Relaxed crystal structures

SrNi4O8 (C2/m), relaxed in r2SCAN+U:
{"group": "C2/m", "cell": {"a": 9.941, "b": 5.548, "c": 6.082, "beta": 106.04}, "sites": [["Sr", "2a", 0, 0, 0], ["Ni", "4h", 0, 0.2519, 0.5], ["Ni", "4i", 0.2513, 0, 0.5053], ["O", "4i", 0.1125, 0, 0.6624], ["O", "4i", 0.6145, 0, 0.6559], ["O", "8j", 0.3495, 0.2547, 0.6773]]}
